Relaxed structures from a DFT study of a free-standing (110) film of 3 cation layers cut from rutile (P42/mnm) SnO2; bare

They can include metastable forms, forms that only their symmetry keeps from distorting, and reference structures, such as a clean host or a free molecule. Many lattices were held, and may come from another functional. Learned potentials proposed many of the starting structures, and made any amorphous part.

A film (12 O and 6 Sn atoms), relaxed in r2SCAN+rVV10:
18
Lattice="3.2005 0 0 0 6.7145 0 0 0 23.4" pbc="T T F"
O 3.199 3.358 7.025
O 1.599 1.236 8.165
Sn 1.599 3.348 8.195
O 1.599 5.46 8.195
Sn 3.199 6.707 8.412
O 3.198 3.339 9.647
O 3.197 0.012 10.401
Sn 1.596 0.002 11.701
O 1.596 2.027 11.715
Sn 3.196 3.36 11.7
O 1.596 4.692 11.685
O 3.196 6.707 13
O 3.195 3.384 13.753
Sn 3.194 0.016 14.989
O 1.593 1.264 15.204
Sn 1.593 3.375 15.205
O 1.593 5.487 15.239
O 3.193 3.364 16.375
